Relaxed structures from a DFT study of these cases:
- the reaction O-H* + HfCl4 → O-HfCl3* + HCl at a full inhibitor layer of (dimethylamino)trimethylsilane (bound by SiMe3(NMe2) + H* → SiC3H9* + C2H7N; 2.7 per nm²), less one molecule per cell, on amorphous Al2O3 with 7.2 OH per nm²
- HfCl4 adsorbed on a full inhibitor layer of (dimethylamino)trimethylsilane (bound by SiMe3(NMe2) + H* → SiC3H9* + C2H7N; 2.7 per nm²), less one molecule per cell, on amorphous Al2O3 with 7.2 OH per nm²
- the reaction O-[C3H9Si]* + HfCl4 → O-HfCl3* + [C3H9Si]Cl at a full inhibitor layer of (dimethylamino)trimethylsilane (bound by SiMe3(NMe2) + H* → SiC3H9* + C2H7N; 2.7 per nm²), less one molecule per cell, on amorphous Al2O3 with 7.2 OH per nm²
- the reaction O-[C3H9Si]* + HfCl4 → O-HfCl3* + [C3H9Si]Cl at a full inhibitor layer of (dimethylamino)trimethylsilane (bound by SiMe3(NMe2) + H* → SiC3H9* + C2H7N; 2.7 per nm²) on amorphous Al2O3 with 7.2 OH per nm²
- the reaction O-H* + HfCl4 → O-HfCl3* + HCl at a full inhibitor layer of (dimethylamino)trimethylsilane (bound by SiMe3(NMe2) + H* → SiC3H9* + C2H7N; 2.7 per nm²) on amorphous Al2O3 with 7.2 OH per nm²
- HfCl4 adsorbed on a full inhibitor layer of (dimethylamino)trimethylsilane (bound by SiMe3(NMe2) + H* → SiC3H9* + C2H7N; 2.7 per nm²) on amorphous Al2O3 with 7.2 OH per nm²

They can include metastable forms and reference structures, such as a clean host or a free molecule. Learned potentials proposed many of the starting structures, and made any amorphous part.

A slab (Al36C9H38O61Si3), relaxed in r2SCAN+rVV10 with the first 52 atoms held:
147
Lattice="10.3634 0 0 -0.0736 10.699 0 0 0 27.5" pbc="T T F"
H 0.559 4.656 6
H 9.607 0.713 6.199
H 5.632 10.403 6.731
O 0.467 5.129 6.829
O 9.748 10.666 6.761
H 9.216 6.821 7.071
O 5.081 10.394 7.52
H 5.85 3.325 7.611
H 1.074 0.032 7.696
O 8.667 6.339 7.703
O 9.895 2.857 7.856
O 7.309 9.059 7.923
O 7.394 1.112 8.008
O 5.21 2.731 8.013
O 2.407 3.369 8.13
Al 9.449 4.684 8.081
Al 1.776 5.05 8.104
O 2.843 6.349 8.106
Al 8.641 10.293 8.097
O 1.708 0.529 8.281
Al 1.059 2.227 8.485
Al 5.694 1.061 8.626
O 7.882 4.029 8.639
O 9.609 8.793 8.656
Al 8.473 2.212 8.85
Al 5.698 9.097 8.78
Al 8.071 7.672 8.858
O 3.776 9.044 9.201
Al 3.864 3.176 9.336
O 0.419 4.942 9.326
O 9.387 0.712 9.424
Al 3.141 7.388 9.432
O 4.031 1.361 9.509
O 6.329 7.542 9.528
Al 2.936 10.63 9.5
O 5.972 10.427 9.972
Al 6.879 4.149 10.114
O 0.801 2.328 10.245
O 5.134 4.168 10.174
Al 10.305 8.272 10.16
O 1.593 7.613 10.329
O 9.011 7.104 10.36
O 7.605 2.534 10.503
O 2.728 4.054 10.619
Al 0.226 0.58 10.739
O 4.096 6.629 10.674
Al 0.954 4.024 10.781
O 1.936 10.629 10.955
O 7.274 5.504 11.122
Al 5.875 6.843 11.183
O 9.971 9.604 11.252
Al 4.009 4.947 11.604
Al 5.879 10.122 11.643
Al 8.891 5.927 11.703
O 10.064 4.553 11.954
Al 8.007 1.816 12.091
Al 1.993 7.282 12.084
O 9.727 1.312 12.201
O 6.371 8.453 12.193
O 4.379 10.531 12.512
O 6.871 0.557 12.581
O 2.472 5.652 12.558
O 5.237 5.97 12.615
O 0.283 7.445 12.678
Al 2.54 10.388 12.694
O 4.499 3.595 12.801
Al 10.09 9.144 12.902
O 2.745 8.528 13.088
O 7.611 3.117 13.179
O 2.299 1.432 13.302
O 8.625 5.933 13.511
O 0.883 10.236 13.53
Al 0.369 1.221 13.716
Al 3.503 2.548 13.783
Al 6.015 3.333 13.809
Al 9.7 4.347 13.826
Al 7.071 8.519 13.871
Al 5.342 0.228 14.049
O 8.82 8.619 13.967
Al 2.255 5.398 14.29
Al 5.147 6.145 14.317
O 0.225 2.888 14.358
O 5.049 1.908 14.499
O 0.554 5.523 14.537
Al 9.961 7.052 14.454
H 1.6 3.336 14.793
O 2.57 3.712 14.775
O 6.5 7.152 14.795
O 6.606 9.993 14.791
O 9.408 0.846 14.934
O 6.045 4.72 14.923
O 3.505 6.542 14.859
O 3.855 9.997 14.932
Al 2.851 8.32 14.969
Al 7.655 5.625 15.097
O 1.001 8.039 15.207
O 8.657 4.159 15.357
Al 8.017 10.674 15.689
Al 9.258 2.518 15.783
O 8.858 6.763 15.944
H 3.826 10.168 15.886
H 0.896 8.161 16.161
O 7.624 1.625 16.31
H 8.539 7.603 16.329
O 3.024 8.422 16.731
O 8.377 9.494 16.893
H 2.976 2.388 17.005
H 7.074 1.849 17.062
H 1.953 5.189 17.071
H 5.7 6.698 17.111
O 10.215 2.516 17.21
H 0.255 5.483 17.463
H 5.858 9.579 17.496
H 0.646 0.119 17.636
H 4.324 5.693 17.608
C 1.178 5.021 17.824
C 4.933 6.558 17.878
C 2.609 2.346 18.035
H 1.028 9.141 17.972
Si 3.919 8.127 18.054
Si 0.943 3.198 18.197
H 2.556 1.298 18.338
C 5.11 9.55 18.294
C 0.425 9.979 18.322
H 4.585 10.51 18.328
Si 8.965 9.626 18.43
H 3.355 2.841 18.666
H 1.498 5.545 18.727
H 5.448 6.325 18.815
H 9.112 7.176 18.77
H 8.647 1.306 18.92
H 5.65 9.445 19.238
H 7.171 0.38 19.269
C 8.26 0.37 19.33
H 7.557 7.791 19.331
C 8.628 8.005 19.293
H 0.828 10.274 19.295
H 1.913 7.533 19.445
C 2.884 8 19.613
C 0.382 3.046 19.975
H 2.703 8.987 20.045
H 9.792 3.557 20.137
H 0.255 2.003 20.274
H 9.006 8.013 20.318
H 8.528 0.347 20.391
H 3.414 7.406 20.362
H 1.117 3.499 20.647

A slab (Al36C9Cl4H38HfO61Si3), relaxed in r2SCAN+rVV10 with the first 52 atoms held:
152
Lattice="10.3634 0 0 -0.0736 10.699 0 0 0 27.5" pbc="T T F"
H 0.559 4.656 6
H 9.607 0.713 6.199
H 5.632 10.403 6.731
O 0.467 5.129 6.829
O 9.748 10.666 6.761
H 9.216 6.821 7.071
O 5.081 10.394 7.52
H 5.85 3.325 7.611
H 1.074 0.032 7.696
O 8.667 6.339 7.703
O 9.895 2.857 7.856
O 7.309 9.059 7.923
O 7.394 1.112 8.008
O 5.21 2.731 8.013
O 2.407 3.369 8.13
Al 9.449 4.684 8.081
Al 1.776 5.05 8.104
O 2.843 6.349 8.106
Al 8.641 10.293 8.097
O 1.708 0.529 8.281
Al 1.059 2.227 8.485
Al 5.694 1.061 8.626
O 7.882 4.029 8.639
O 9.609 8.793 8.656
Al 8.473 2.212 8.85
Al 5.698 9.097 8.78
Al 8.071 7.672 8.858
O 3.776 9.044 9.201
Al 3.864 3.176 9.336
O 0.419 4.942 9.326
O 9.387 0.712 9.424
Al 3.141 7.388 9.432
O 4.031 1.361 9.509
O 6.329 7.542 9.528
Al 2.936 10.63 9.5
O 5.972 10.427 9.972
Al 6.879 4.149 10.114
O 0.801 2.328 10.245
O 5.134 4.168 10.174
Al 10.305 8.272 10.16
O 1.593 7.613 10.329
O 9.011 7.104 10.36
O 7.605 2.534 10.503
O 2.728 4.054 10.619
Al 0.226 0.58 10.739
O 4.096 6.629 10.674
Al 0.954 4.024 10.781
O 1.936 10.629 10.955
O 7.274 5.504 11.122
Al 5.875 6.843 11.183
O 9.971 9.604 11.252
Al 4.009 4.947 11.604
Al 5.879 10.115 11.636
Al 8.891 5.922 11.699
O 10.072 4.546 11.962
Al 8.004 1.809 12.088
Al 2.005 7.286 12.084
O 9.729 1.31 12.231
O 6.372 8.45 12.182
O 4.389 10.557 12.488
O 6.88 0.537 12.589
O 2.477 5.656 12.57
O 5.232 5.97 12.61
O 0.299 7.45 12.681
Al 2.557 10.403 12.705
O 4.479 3.596 12.797
Al 10.109 9.149 12.901
O 2.76 8.536 13.077
O 7.577 3.107 13.155
O 2.286 1.455 13.309
O 8.633 5.949 13.492
O 0.897 10.24 13.539
Al 0.381 1.227 13.754
Al 3.5 2.556 13.799
Al 5.998 3.351 13.795
Al 9.714 4.355 13.832
Al 7.084 8.518 13.855
Al 5.387 0.248 14.024
O 8.833 8.636 13.962
Al 2.261 5.415 14.306
Al 5.134 6.165 14.31
O 0.215 2.89 14.433
Al 9.964 7.055 14.445
O 5.054 1.919 14.497
O 0.559 5.524 14.555
H 1.621 3.356 14.848
O 2.584 3.729 14.807
O 6.498 7.157 14.77
O 6.625 9.976 14.794
O 6.013 4.734 14.905
O 3.503 6.569 14.877
O 3.836 10.056 14.859
O 9.484 0.837 15.044
Al 2.856 8.358 14.961
Al 7.627 5.632 15.077
O 1.018 8.035 15.206
O 8.607 4.16 15.279
Al 8.06 10.61 15.708
Al 9.161 2.538 15.785
H 3.773 10.265 15.803
O 8.841 6.745 15.906
O 7.577 1.554 16.241
H 0.888 8.125 16.163
H 8.542 7.586 16.306
O 3.085 8.542 16.713
H 6.898 1.874 16.843
O 8.504 9.399 16.862
H 2.195 1.938 17.248
H 6.124 7.3 17.236
H 4.882 0.239 17.284
H 3.901 2.441 17.333
O 9.728 2.892 17.426
H 1.112 4.73 17.362
H 2.741 5.436 17.409
H 4.792 6.192 17.587
H 6.192 9.876 17.574
H 1.033 10.454 17.849
C 3.022 2.168 17.926
H 10.034 6.856 17.914
C 5.291 7.107 17.917
H 1.066 7.967 17.85
C 5.19 10.135 17.92
C 1.932 5.025 18.021
Si 4.125 8.571 17.969
Cl 6.727 3.911 18.066
H 10.23 0.942 18.219
C 0.092 7.775 18.309
Si 9.331 9.26 18.293
H 3.252 1.275 18.507
C 0.17 10.661 18.491
H 1.578 5.822 18.672
H 5.716 6.902 18.902
H 5.296 10.568 18.918
Hf 8.856 3.381 19.026
Si 2.559 3.598 19.005
H 0.315 7.594 19.364
H 0.604 0.016 19.521
H 7.662 8.021 19.578
C 3.232 8.548 19.607
C 8.117 9.008 19.682
H 2.497 9.351 19.697
H 7.328 9.755 19.717
H 4.673 4.558 19.814
H 2.716 7.602 19.784
Cl 0.931 2.898 20.23
Cl 9.072 5.442 20.153
C 3.811 4.079 20.28
Cl 8.105 1.622 20.378
H 3.966 8.675 20.408
H 8.638 9.026 20.643
H 4.17 3.216 20.843
H 3.363 4.784 20.985

A slab (Al36C6Cl3H29HfO61Si2), relaxed in r2SCAN+rVV10 with the first 52 atoms held:
138
Lattice="10.3634 0 0 -0.0736 10.699 0 0 0 27.5" pbc="T T F"
H 0.559 4.656 6
H 9.607 0.713 6.199
H 5.632 10.403 6.731
O 0.467 5.129 6.829
O 9.748 10.666 6.761
H 9.216 6.821 7.071
O 5.081 10.394 7.52
H 5.85 3.325 7.611
H 1.074 0.032 7.696
O 8.667 6.339 7.703
O 9.895 2.857 7.856
O 7.309 9.059 7.923
O 7.394 1.112 8.008
O 5.21 2.731 8.013
O 2.407 3.369 8.13
Al 9.449 4.684 8.081
Al 1.776 5.05 8.104
O 2.843 6.349 8.106
Al 8.641 10.293 8.097
O 1.708 0.529 8.281
Al 1.059 2.227 8.485
Al 5.694 1.061 8.626
O 7.882 4.029 8.639
O 9.609 8.793 8.656
Al 8.473 2.212 8.85
Al 5.698 9.097 8.78
Al 8.071 7.672 8.858
O 3.776 9.044 9.201
Al 3.864 3.176 9.336
O 0.419 4.942 9.326
O 9.387 0.712 9.424
Al 3.141 7.388 9.432
O 4.031 1.361 9.509
O 6.329 7.542 9.528
Al 2.936 10.63 9.5
O 5.972 10.427 9.972
Al 6.879 4.149 10.114
O 0.801 2.328 10.245
O 5.134 4.168 10.174
Al 10.305 8.272 10.16
O 1.593 7.613 10.329
O 9.011 7.104 10.36
O 7.605 2.534 10.503
O 2.728 4.054 10.619
Al 0.226 0.58 10.739
O 4.096 6.629 10.674
Al 0.954 4.024 10.781
O 1.936 10.629 10.955
O 7.274 5.504 11.122
Al 5.875 6.843 11.183
O 9.971 9.604 11.252
Al 4.009 4.947 11.604
Al 5.905 10.117 11.638
Al 8.884 5.946 11.717
O 10.032 4.544 11.925
Al 8.034 1.817 12.087
Al 2.004 7.258 12.079
O 9.736 1.291 12.203
O 6.393 8.445 12.198
O 4.401 10.538 12.473
O 6.877 0.58 12.579
O 2.487 5.642 12.603
O 5.236 5.981 12.615
O 0.271 7.415 12.64
Al 2.569 10.38 12.689
O 4.525 3.57 12.759
Al 10.104 9.123 12.901
O 2.757 8.522 13.052
O 7.707 3.109 13.243
O 2.301 1.436 13.304
O 8.592 5.923 13.535
O 0.909 10.211 13.519
Al 0.399 1.194 13.706
Al 3.524 2.547 13.765
Al 6.039 3.327 13.768
Al 9.618 4.316 13.767
Al 7.085 8.468 13.88
Al 5.377 0.23 14.015
O 8.836 8.584 13.979
O 0.127 2.85 14.325
Al 5.147 6.147 14.317
Al 2.243 5.426 14.365
Al 9.958 6.995 14.394
O 5.08 1.908 14.469
O 0.516 5.449 14.482
O 2.606 3.714 14.777
O 3.85 10.044 14.844
O 6.62 9.958 14.765
H 1.682 3.344 14.889
O 6.016 4.693 14.866
O 3.524 6.586 14.875
O 6.511 7.133 14.854
Al 2.843 8.355 14.939
O 9.471 0.748 14.963
O 1.012 7.956 15.13
Al 7.547 5.623 15.319
O 8.696 4.207 15.432
Al 9.217 2.428 15.669
Al 8.042 10.584 15.68
H 3.728 10.292 15.774
O 9.014 6.695 16.008
H 0.974 7.985 16.101
O 7.618 1.576 16.208
H 8.739 7.53 16.452
O 2.875 8.627 16.678
H 6.996 1.892 16.867
O 8.425 9.438 16.901
O 10.017 2.901 17.154
H 5.97 8.24 17.253
H 4.963 0.307 17.414
Cl 1.551 5.628 17.369
Hf 9.686 4.726 17.455
Cl 7.159 5.193 17.63
H 0.968 10.09 17.655
H 3.297 0.665 17.922
H 0.195 0.929 17.92
H 5.034 6.872 17.867
C 5.28 7.923 18.039
C 4.172 0.041 18.129
Si 3.698 8.895 18.062
C 0.265 10.617 18.307
Si 9.02 9.693 18.434
H 10.107 7.489 18.685
H 5.814 7.971 18.991
H 4.544 0.334 19.113
H 7.786 1.014 19.069
H 8.386 7.393 19.129
C 9.283 8.013 19.183
H 0.809 0.023 19.288
H 6.802 10.231 19.42
C 7.794 10.684 19.433
H 2.621 7.284 19.578
C 2.74 8.369 19.57
H 1.748 8.811 19.638
Cl 9.604 4.586 19.802
H 9.567 8.073 20.236
H 8.191 0.049 20.475
H 3.292 8.647 20.473

A slab (Al36C6Cl4H30HfO61Si2), relaxed in r2SCAN+rVV10 with the first 52 atoms held:
140
Lattice="10.3634 0 0 -0.0736 10.699 0 0 0 27.5" pbc="T T F"
H 0.559 4.656 6
H 9.607 0.713 6.199
H 5.632 10.403 6.731
O 0.467 5.129 6.829
O 9.748 10.666 6.761
H 9.216 6.821 7.071
O 5.081 10.394 7.52
H 5.85 3.325 7.611
H 1.074 0.032 7.696
O 8.667 6.339 7.703
O 9.895 2.857 7.856
O 7.309 9.059 7.923
O 7.394 1.112 8.008
O 5.21 2.731 8.013
O 2.407 3.369 8.13
Al 9.449 4.684 8.081
Al 1.776 5.05 8.104
O 2.843 6.349 8.106
Al 8.641 10.293 8.097
O 1.708 0.529 8.281
Al 1.059 2.227 8.485
Al 5.694 1.061 8.626
O 7.882 4.029 8.639
O 9.609 8.793 8.656
Al 8.473 2.212 8.85
Al 5.698 9.097 8.78
Al 8.071 7.672 8.858
O 3.776 9.044 9.201
Al 3.864 3.176 9.336
O 0.419 4.942 9.326
O 9.387 0.712 9.424
Al 3.141 7.388 9.432
O 4.031 1.361 9.509
O 6.329 7.542 9.528
Al 2.936 10.63 9.5
O 5.972 10.427 9.972
Al 6.879 4.149 10.114
O 0.801 2.328 10.245
O 5.134 4.168 10.174
Al 10.305 8.272 10.16
O 1.593 7.613 10.329
O 9.011 7.104 10.36
O 7.605 2.534 10.503
O 2.728 4.054 10.619
Al 0.226 0.58 10.739
O 4.096 6.629 10.674
Al 0.954 4.024 10.781
O 1.936 10.629 10.955
O 7.274 5.504 11.122
Al 5.875 6.843 11.183
O 9.971 9.604 11.252
Al 4.009 4.947 11.604
Al 5.88 10.118 11.642
Al 8.889 5.93 11.707
O 10.07 4.563 11.955
Al 8.004 1.814 12.094
Al 1.997 7.276 12.08
O 9.726 1.308 12.202
O 6.381 8.456 12.192
O 4.383 10.528 12.525
O 6.872 0.547 12.586
O 2.475 5.646 12.557
O 5.231 5.974 12.616
O 0.297 7.453 12.681
Al 2.542 10.398 12.687
O 4.492 3.598 12.812
Al 10.104 9.149 12.897
O 2.757 8.531 13.072
O 7.595 3.111 13.174
O 2.303 1.434 13.301
O 8.638 5.951 13.513
O 0.889 10.242 13.54
Al 0.367 1.236 13.719
Al 3.506 2.544 13.797
Al 6.012 3.335 13.817
Al 9.716 4.376 13.833
Al 7.094 8.528 13.871
Al 5.368 0.223 14.049
O 8.845 8.631 13.974
O 0.23 2.909 14.342
Al 2.269 5.379 14.287
Al 5.158 6.15 14.322
O 5.049 1.895 14.5
O 0.577 5.562 14.543
Al 9.969 7.076 14.468
H 1.613 3.335 14.833
O 2.58 3.705 14.796
O 3.499 6.554 14.847
O 6.511 7.16 14.773
O 6.628 9.995 14.805
O 9.42 0.866 14.948
O 6.046 4.725 14.921
Al 2.887 8.324 14.928
O 3.859 9.93 14.967
Al 7.653 5.646 15.114
O 1.034 8.091 15.245
O 8.658 4.179 15.338
Al 8.03 10.689 15.72
Al 9.253 2.543 15.78
O 8.871 6.773 15.942
H 0.716 8.709 15.919
H 3.925 10.206 15.904
O 7.634 1.64 16.324
H 8.57 7.593 16.378
O 3.173 8.237 16.815
O 8.505 9.504 16.878
H 0.799 5.633 17.009
H 7.06 1.86 17.061
H 2.601 7.498 17.084
O 10.236 2.625 17.185
H 2.271 4.666 17.315
H 0.76 0.444 17.403
H 1.311 9.475 17.569
C 1.346 5.052 17.755
Cl 5.642 6.515 17.813
Cl 4.792 10.678 17.779
C 0.674 10.24 18.019
Si 9.284 9.674 18.338
Si 0.268 3.647 18.39
H 8.522 4.948 18.376
H 1.616 5.707 18.588
H 9.876 7.287 18.575
Hf 4.467 8.42 18.56
H 8.752 1.276 18.929
H 1.156 10.494 18.967
C 9.073 4.374 19.126
C 9.291 8.006 19.155
H 2.138 2.281 19.281
H 8.283 7.603 19.269
H 7.441 0.17 19.399
C 8.523 0.296 19.353
H 8.412 3.591 19.508
C 1.235 2.734 19.698
Cl 2.612 7.866 19.849
H 9.289 5.052 19.955
H 0.643 1.938 20.155
H 9.74 8.063 20.15
H 8.894 0.286 20.381
Cl 5.859 8.8 20.41
H 1.544 3.416 20.495

A slab (Al36C6H30O61Si2), relaxed in r2SCAN+rVV10 with the first 52 atoms held:
135
Lattice="10.3634 0 0 -0.0736 10.699 0 0 0 27.5" pbc="T T F"
H 0.559 4.656 6
H 9.607 0.713 6.199
H 5.632 10.403 6.731
O 0.467 5.129 6.829
O 9.748 10.666 6.761
H 9.216 6.821 7.071
O 5.081 10.394 7.52
H 5.85 3.325 7.611
H 1.074 0.032 7.696
O 8.667 6.339 7.703
O 9.895 2.857 7.856
O 7.309 9.059 7.923
O 7.394 1.112 8.008
O 5.21 2.731 8.013
O 2.407 3.369 8.13
Al 9.449 4.684 8.081
Al 1.776 5.05 8.104
O 2.843 6.349 8.106
Al 8.641 10.293 8.097
O 1.708 0.529 8.281
Al 1.059 2.227 8.485
Al 5.694 1.061 8.626
O 7.882 4.029 8.639
O 9.609 8.793 8.656
Al 8.473 2.212 8.85
Al 5.698 9.097 8.78
Al 8.071 7.672 8.858
O 3.776 9.044 9.201
Al 3.864 3.176 9.336
O 0.419 4.942 9.326
O 9.387 0.712 9.424
Al 3.141 7.388 9.432
O 4.031 1.361 9.509
O 6.329 7.542 9.528
Al 2.936 10.63 9.5
O 5.972 10.427 9.972
Al 6.879 4.149 10.114
O 0.801 2.328 10.245
O 5.134 4.168 10.174
Al 10.305 8.272 10.16
O 1.593 7.613 10.329
O 9.011 7.104 10.36
O 7.605 2.534 10.503
O 2.728 4.054 10.619
Al 0.226 0.58 10.739
O 4.096 6.629 10.674
Al 0.954 4.024 10.781
O 1.936 10.629 10.955
O 7.274 5.504 11.122
Al 5.875 6.843 11.183
O 9.971 9.604 11.252
Al 4.009 4.947 11.604
Al 5.879 10.122 11.642
Al 8.892 5.927 11.702
O 10.067 4.553 11.954
Al 8.006 1.816 12.092
Al 1.994 7.277 12.082
O 9.728 1.313 12.203
O 6.37 8.454 12.196
O 4.381 10.545 12.503
O 6.872 0.554 12.583
O 2.476 5.649 12.566
O 5.237 5.973 12.618
O 0.285 7.44 12.672
Al 2.547 10.398 12.688
O 4.491 3.601 12.809
Al 10.099 9.143 12.902
O 2.752 8.53 13.07
O 7.604 3.12 13.174
O 2.299 1.442 13.299
O 8.627 5.935 13.507
O 0.892 10.239 13.525
Al 0.377 1.226 13.716
Al 3.505 2.548 13.798
Al 6.013 3.341 13.809
Al 9.705 4.35 13.827
Al 7.073 8.518 13.877
Al 5.359 0.233 14.043
O 8.824 8.619 13.963
Al 2.26 5.391 14.3
Al 5.145 6.152 14.322
O 0.219 2.89 14.362
O 5.058 1.912 14.5
O 0.559 5.529 14.54
Al 9.961 7.054 14.451
H 1.621 3.337 14.848
O 2.581 3.711 14.806
O 6.501 7.152 14.804
O 6.621 9.995 14.796
O 9.429 0.84 14.945
O 6.039 4.725 14.93
O 3.501 6.544 14.874
Al 2.861 8.338 14.94
O 3.883 10.002 14.913
Al 7.653 5.631 15.09
O 0.997 8.054 15.186
O 8.65 4.161 15.347
Al 8.038 10.66 15.693
Al 9.252 2.516 15.77
O 8.862 6.758 15.937
H 3.914 10.069 15.884
H 0.828 8.388 16.077
O 7.622 1.612 16.294
H 8.553 7.598 16.329
O 3.099 8.556 16.687
O 8.456 9.473 16.872
H 7.034 1.874 17.004
O 10.175 2.558 17.224
H 0.619 5.591 17.15
H 3.024 7.801 17.271
H 2.086 4.679 17.559
C 1.121 5.027 17.941
H 0.635 0.277 17.984
H 1.09 9.288 17.986
H 8.249 4.761 18.312
Si 8.99 9.524 18.434
Si 0.059 3.572 18.469
C 0.424 10.007 18.472
H 9.361 7.084 18.639
H 1.316 5.703 18.779
H 8.28 1.093 19.01
C 8.773 4.208 19.097
H 7.707 7.503 19.082
C 8.749 7.825 19.157
H 6.917 10.602 19.291
C 8.064 0.089 19.382
H 8.132 3.384 19.42
H 1.865 2.227 19.518
H 0.777 10.109 19.503
C 0.923 2.666 19.856
H 8.889 4.884 19.947
H 0.303 1.856 20.245
H 9.029 7.802 20.213
H 8.312 0.075 20.446
H 1.147 3.342 20.685

A slab (Al36C6H30O61Si2), relaxed in r2SCAN+rVV10 with the first 52 atoms held:
135
Lattice="10.3634 0 0 -0.0736 10.699 0 0 0 27.5" pbc="T T F"
H 0.559 4.656 6
H 9.607 0.713 6.199
H 5.632 10.403 6.731
O 0.467 5.129 6.829
O 9.748 10.666 6.761
H 9.216 6.821 7.071
O 5.081 10.394 7.52
H 5.85 3.325 7.611
H 1.074 0.032 7.696
O 8.667 6.339 7.703
O 9.895 2.857 7.856
O 7.309 9.059 7.923
O 7.394 1.112 8.008
O 5.21 2.731 8.013
O 2.407 3.369 8.13
Al 9.449 4.684 8.081
Al 1.776 5.05 8.104
O 2.843 6.349 8.106
Al 8.641 10.293 8.097
O 1.708 0.529 8.281
Al 1.059 2.227 8.485
Al 5.694 1.061 8.626
O 7.882 4.029 8.639
O 9.609 8.793 8.656
Al 8.473 2.212 8.85
Al 5.698 9.097 8.78
Al 8.071 7.672 8.858
O 3.776 9.044 9.201
Al 3.864 3.176 9.336
O 0.419 4.942 9.326
O 9.387 0.712 9.424
Al 3.141 7.388 9.432
O 4.031 1.361 9.509
O 6.329 7.542 9.528
Al 2.936 10.63 9.5
O 5.972 10.427 9.972
Al 6.879 4.149 10.114
O 0.801 2.328 10.245
O 5.134 4.168 10.174
Al 10.305 8.272 10.16
O 1.593 7.613 10.329
O 9.011 7.104 10.36
O 7.605 2.534 10.503
O 2.728 4.054 10.619
Al 0.226 0.58 10.739
O 4.096 6.629 10.674
Al 0.954 4.024 10.781
O 1.936 10.629 10.955
O 7.274 5.504 11.122
Al 5.875 6.843 11.183
O 9.971 9.604 11.252
Al 4.009 4.947 11.604
Al 5.879 10.122 11.641
Al 8.893 5.926 11.702
O 10.065 4.55 11.953
Al 8.007 1.816 12.091
Al 1.993 7.276 12.081
O 9.727 1.312 12.204
O 6.368 8.454 12.198
O 4.381 10.542 12.502
O 6.872 0.557 12.58
O 2.479 5.651 12.568
O 5.235 5.975 12.62
O 0.281 7.435 12.669
Al 2.546 10.394 12.689
O 4.495 3.598 12.802
Al 10.097 9.138 12.901
O 2.746 8.529 13.073
O 7.609 3.12 13.177
O 2.3 1.436 13.3
O 8.623 5.926 13.508
O 0.888 10.235 13.528
Al 0.373 1.22 13.718
Al 3.507 2.546 13.788
Al 6.013 3.342 13.806
Al 9.697 4.339 13.825
Al 7.072 8.522 13.878
Al 5.356 0.234 14.04
O 8.823 8.611 13.963
Al 2.259 5.394 14.302
Al 5.143 6.158 14.324
O 0.22 2.884 14.362
Al 9.957 7.044 14.448
O 5.059 1.914 14.497
O 0.555 5.519 14.535
H 1.622 3.335 14.832
O 2.582 3.709 14.791
O 6.502 7.154 14.805
O 6.622 10.004 14.793
O 6.036 4.726 14.928
O 3.498 6.552 14.881
Al 2.85 8.343 14.946
O 3.885 10 14.909
O 9.426 0.836 14.952
Al 7.652 5.623 15.09
O 0.988 8.041 15.19
O 8.65 4.153 15.355
Al 8.036 10.659 15.704
Al 9.269 2.513 15.784
O 8.86 6.751 15.94
H 3.897 10.079 15.88
H 0.822 8.358 16.088
O 7.649 1.604 16.343
H 8.538 7.606 16.287
O 3.06 8.6 16.692
O 8.405 9.434 16.857
H 0.996 5.494 17.025
H 7.114 1.85 17.098
O 10.222 2.564 17.218
H 2.933 7.875 17.304
H 2.4 4.474 17.407
C 1.478 4.902 17.808
H 8.676 5.014 18.311
H 0.047 7.591 18.276
Si 0.301 3.57 18.413
H 0.701 9.237 18.416
Si 8.579 9.232 18.48
H 1.747 5.576 18.628
H 7.417 7.042 18.551
H 6.284 8.372 18.809
C 10.291 8.554 18.783
H 9.036 0.941 18.89
C 7.287 8.009 19.044
C 9.149 4.428 19.103
C 8.41 0.169 19.347
H 7.366 0.493 19.292
H 2.003 2.029 19.336
H 8.417 3.708 19.482
C 1.161 2.589 19.751
H 0.118 8.383 19.846
H 9.393 5.114 19.919
H 7.337 7.83 20.121
H 0.487 1.869 20.221
H 8.671 0.103 20.406
H 1.55 3.242 20.536
